Relaxed surfaces of YSn2 (Cmcm)

Miller indices refer to the conventional cell with roughly a = 4.4 Å, b = 16.6 Å, c = 4.3 Å. A slab's termination, or an adsorbate's site, needn't be the most stable one. Unless it was free, the lattice is the bulk crystal's, which may come from another functional.

A (010) slab (8 Sn and 4 Y atoms), relaxed in r2SCAN with the first 4 atoms held:
12
Lattice="4.3227 0 0 0 4.3939 0 0 0 29.4975" pbc="T T F"
Sn 1.081 2.197 12.846
Y 3.242 0 13.518
Sn 1.081 0 16.027
Sn 3.242 2.197 15.979
Sn 3.242 0 7.649
Sn 1.081 2.197 7.735
Y 1.081 0 10.212
Sn 3.242 2.197 10.762
Y 1.081 2.197 18.485
Sn 3.242 0 19.023
Sn 1.081 0 21.244
Y 3.242 2.197 21.453

A (131) slab (20 Sn and 10 Y atoms), relaxed in r2SCAN:
30
Lattice="6.1637 0 0 1.4655 9.5258 0 0 0 26.4469" pbc="T T F"
Sn 3.936 7.279 7.583
Sn 4.016 1.037 7.77
Sn 0.867 0.978 7.891
Y 5.378 4.036 7.873
Sn 2.332 4.792 7.901
Y 6.975 7.658 8.023
Y 2.418 2.522 10.315
Sn 7 5.562 10.349
Sn 5.372 9.126 10.436
Sn 2.313 9.048 10.546
Sn 5.491 3.015 10.743
Y 3.893 6.139 10.708
Y 5.54 0.954 13.12
Sn 4 4.062 13.095
Sn 5.512 7.538 13.159
Y 0.925 4.641 13.327
Sn 2.419 7.582 13.288
Sn 2.466 1.532 13.352
Sn 0.975 2.58 15.704
Y 4.038 8.982 15.739
Sn 5.618 6.072 15.901
Sn 2.559 5.994 16.011
Sn 5.629 0.033 16.098
Y 4.047 3.072 16.132
Y 7.12 7.462 18.424
Sn 4.134 0.802 18.546
Y 1.087 1.559 18.574
Sn 5.599 4.616 18.556
Sn 2.45 4.558 18.677
Sn 3.995 7.841 18.864

A (021) slab (16 Sn and 8 Y atoms), relaxed in r2SCAN:
24
Lattice="4.3939 0 0 2.1969 9.3841 0 0 0 29.6571" pbc="T T F"
Sn 4.39 6.418 7.626
Sn 4.39 2.292 8.325
Y 2.195 8.37 8.797
Y 2.195 4.533 9.185
Sn 2.194 1.1 9.9
Sn 4.394 6.718 10.475
Sn 4.391 3.908 11.4
Sn 4.39 0.241 11.953
Y 2.196 6.398 12.699
Y 2.196 2.405 13.115
Sn 4.394 8.566 13.889
Sn 4.395 4.792 14.319
Sn 4.393 2.029 15.338
Sn 2.197 7.639 15.768
Y 2.198 4.416 16.542
Y 2.198 0.423 16.958
Sn 4.398 6.58 17.704
Sn 4.397 2.913 18.257
Sn 4.394 0.103 19.182
Sn 2.2 5.721 19.757
Y 2.199 2.288 20.472
Y 4.396 7.835 20.86
Sn 4.398 4.529 21.332
Sn 4.398 0.403 22.031

A (111) slab (20 Sn and 10 Y atoms), relaxed in r2SCAN:
30
Lattice="6.1637 0 0 -1.5661 8.4705 0 0 0 30.4416" pbc="T T F"
Sn 4.086 8.243 8.125
Sn 5.442 2.613 8.314
Y 2.391 0.92 8.89
Sn 2.269 6.605 9.596
Y -0.788 5.788 9.689
Sn 0.927 3.203 10.744
Sn 3.851 3.118 10.754
Y 5.519 0.404 11.576
Sn 0.875 8.249 11.688
Y 2.436 5.324 12.602
Sn -0.66 5.99 12.791
Sn 0.876 2.513 13.666
Sn 3.985 2.55 13.705
Sn 3.966 7.68 14.638
Y 0.888 8.311 14.812
Y -0.586 4.707 15.629
Sn 2.5 5.337 15.804
Sn 4.047 1.997 16.737
Sn 0.991 2.034 16.776
Sn 0.962 7.028 17.651
Y 4.03 7.694 17.84
Sn -0.573 4.769 18.754
Y 2.512 4.143 18.866
Sn 0.941 1.344 19.698
Sn 4.181 1.429 19.688
Sn 4.197 6.412 20.845
Y 1.09 7.229 20.752
Y -0.523 3.628 21.552
Sn 2.59 1.934 22.128
Sn 2.379 4.774 22.317

A (151) slab (20 Sn and 10 Y atoms), relaxed in r2SCAN:
30
Lattice="6.1637 0 0 -1.6667 11.3456 0 0 0 26.5788" pbc="T T F"
Sn 2.529 1.426 8.548
Y 2.277 4.566 8.479
Sn 5.366 4.963 8.552
Sn 0.829 7.438 8.737
Y 3.904 7.807 9.359
Sn 2.318 10.532 9.642
Sn -0.899 10.733 9.911
Y 5.448 2.312 10.395
Sn 2.331 2.908 11.124
Sn 3.947 5.307 11.221
Y 0.807 5.803 11.62
Sn -0.819 8.626 12.116
Sn 2.268 8.659 12.127
Y 2.487 0.169 12.616
Sn 5.596 0.582 12.972
Sn 0.769 3.278 13.607
Y 3.878 3.691 13.963
Sn 2.43 6.547 14.452
Sn -0.646 6.58 14.462
Y 3.892 9.403 14.959
Sn 0.751 9.899 15.358
Sn 4.034 0.952 15.455
Y 0.917 1.549 16.184
Sn -0.566 4.473 16.667
Sn 2.38 4.674 16.937
Y 0.794 7.399 17.219
Sn 3.869 7.768 17.841
Sn 3.836 2.434 18.031
Sn -0.668 10.243 18.027
Y 2.421 10.64 18.1

A (130) slab (20 Sn and 10 Y atoms), relaxed in r2SCAN:
30
Lattice="4.3227 0 0 0 10.6214 0 0 0 30.8349" pbc="T T F"
Sn 1.081 0.911 7.686
Sn 1.081 7.387 7.729
Y 1.081 4.075 8.047
Sn 3.242 6.026 9.09
Y 3.242 9.409 9.165
Sn 3.242 2.081 9.324
Sn 1.081 3.521 11.161
Y 1.081 6.848 11.257
Sn 1.081 10.32 11.292
Sn 3.242 8.733 12.572
Y 3.242 1.583 12.674
Sn 3.242 4.9 12.852
Sn 1.081 6.27 14.522
Y 1.081 9.581 14.709
Sn 1.081 2.443 14.793
Sn 3.242 0.852 16.042
Y 3.242 4.336 16.126
Sn 3.242 7.647 16.313
Sn 1.081 9.017 17.983
Y 1.081 1.712 18.161
Sn 1.081 5.183 18.263
Sn 3.242 3.597 19.543
Y 3.242 7.069 19.578
Sn 3.242 10.396 19.674
Sn 1.081 1.215 21.511
Y 1.081 4.508 21.67
Sn 1.081 7.89 21.745
Y 3.242 9.842 22.788
Sn 3.242 2.384 23.149
Sn 3.242 6.529 23.105

A (150) slab (20 Sn and 10 Y atoms), relaxed in r2SCAN:
30
Lattice="4.3227 0 0 0 13.7854 0 0 0 27.525" pbc="T T F"
Sn 1.081 9.062 7.551
Sn 3.242 0.611 8.074
Y 3.242 11.264 8.51
Y 1.081 5.866 8.691
Sn 1.081 2.635 8.784
Sn 3.242 8.033 9.207
Sn 1.081 12.877 10.16
Sn 3.242 4.296 10.488
Y 1.081 9.435 11.093
Y 3.242 1.216 11.198
Sn 1.081 6.154 11.792
Sn 3.242 11.569 11.876
Sn 1.081 2.607 12.968
Sn 3.242 7.976 13.117
Y 1.081 12.967 13.665
Y 3.242 4.758 13.86
Sn 1.081 9.749 14.408
Sn 3.242 1.332 14.557
Sn 1.081 6.156 15.649
Sn 3.242 11.571 15.733
Y 1.081 2.723 16.327
Y 3.242 8.29 16.432
Sn 1.081 13.429 17.037
Sn 3.242 4.847 17.365
Sn 1.081 9.692 18.318
Sn 3.242 1.305 18.741
Y 3.242 11.859 18.834
Y 1.081 6.46 19.015
Sn 1.081 3.328 19.451
Sn 3.242 8.663 19.974

A (101) slab (28 Sn and 14 Y atoms), relaxed in r2SCAN:
42
Lattice="6.1637 0 0 0 16.6585 0 0 0 24.5444" pbc="T T F"
Sn 0.787 1.168 7.532
Sn 3.869 7.161 7.532
Y 3.893 1.655 7.814
Y 0.811 6.674 7.814
Sn 4.318 12.079 7.857
Sn 1.237 12.909 7.857
Sn 5.442 9.261 8.921
Sn 2.36 15.727 8.921
Sn 2.267 4.102 9.044
Sn 5.349 4.227 9.044
Y 2.37 9.979 9.209
Y 5.452 15.008 9.209
Y 0.782 1.597 10.744
Y 3.864 6.732 10.744
Sn 0.662 12.356 10.704
Sn 3.744 12.632 10.704
Sn 3.849 1.013 10.789
Sn 0.768 7.316 10.789
Sn 5.356 4.149 12.272
Sn 2.274 4.18 12.272
Sn 2.274 9.367 12.272
Y 5.356 10.009 12.272
Y 2.274 14.978 12.272
Sn 5.356 15.621 12.272
Sn 0.698 1.013 13.755
Y 3.765 1.597 13.8
Y 0.683 6.732 13.8
Sn 3.78 7.316 13.755
Sn 3.886 12.356 13.84
Sn 0.804 12.632 13.84
Y 2.177 9.979 15.335
Y 5.259 15.008 15.335
Sn 2.281 4.102 15.5
Sn 5.363 4.227 15.5
Sn 5.27 9.261 15.623
Sn 2.188 15.727 15.623
Y 0.654 1.655 16.73
Y 3.736 6.674 16.73
Sn 0.229 12.079 16.688
Sn 3.311 12.909 16.688
Sn 3.76 1.168 17.013
Sn 0.678 7.161 17.013

A (041) slab (20 Sn and 10 Y atoms), relaxed in r2SCAN:
30
Lattice="4.3939 0 0 2.1969 12.005 0 0 0 30.2475" pbc="T T F"
Sn 4.394 4.666 7.778
Y 2.197 2.541 8.628
Sn 4.394 11.355 8.588
Y 2.197 6.232 9.505
Sn 2.197 9.529 9.704
Sn 4.394 1.045 10.444
Sn 4.394 4.085 10.612
Sn 4.394 7.85 11.308
Y 4.394 11.084 11.787
Y 2.197 3.065 12.629
Sn 2.197 6.35 12.874
Sn 4.394 0.967 13.464
Sn 2.197 10.01 13.669
Sn 4.394 4.772 14.38
Y 4.394 8.032 14.686
Y 4.394 11.971 15.562
Sn 2.197 3.225 15.867
Sn 2.197 9.993 16.578
Sn 2.197 7.031 16.783
Sn 4.394 1.648 17.373
Y 4.394 4.933 17.618
Y 4.394 8.918 18.461
Sn 2.197 0.148 18.94
Sn 2.197 3.913 19.635
Sn 2.197 6.953 19.804
Sn 2.197 10.473 20.544
Y 4.394 1.766 20.743
Y 4.394 5.456 21.62
Sn 4.394 8.647 21.659
Sn 2.197 3.332 22.47
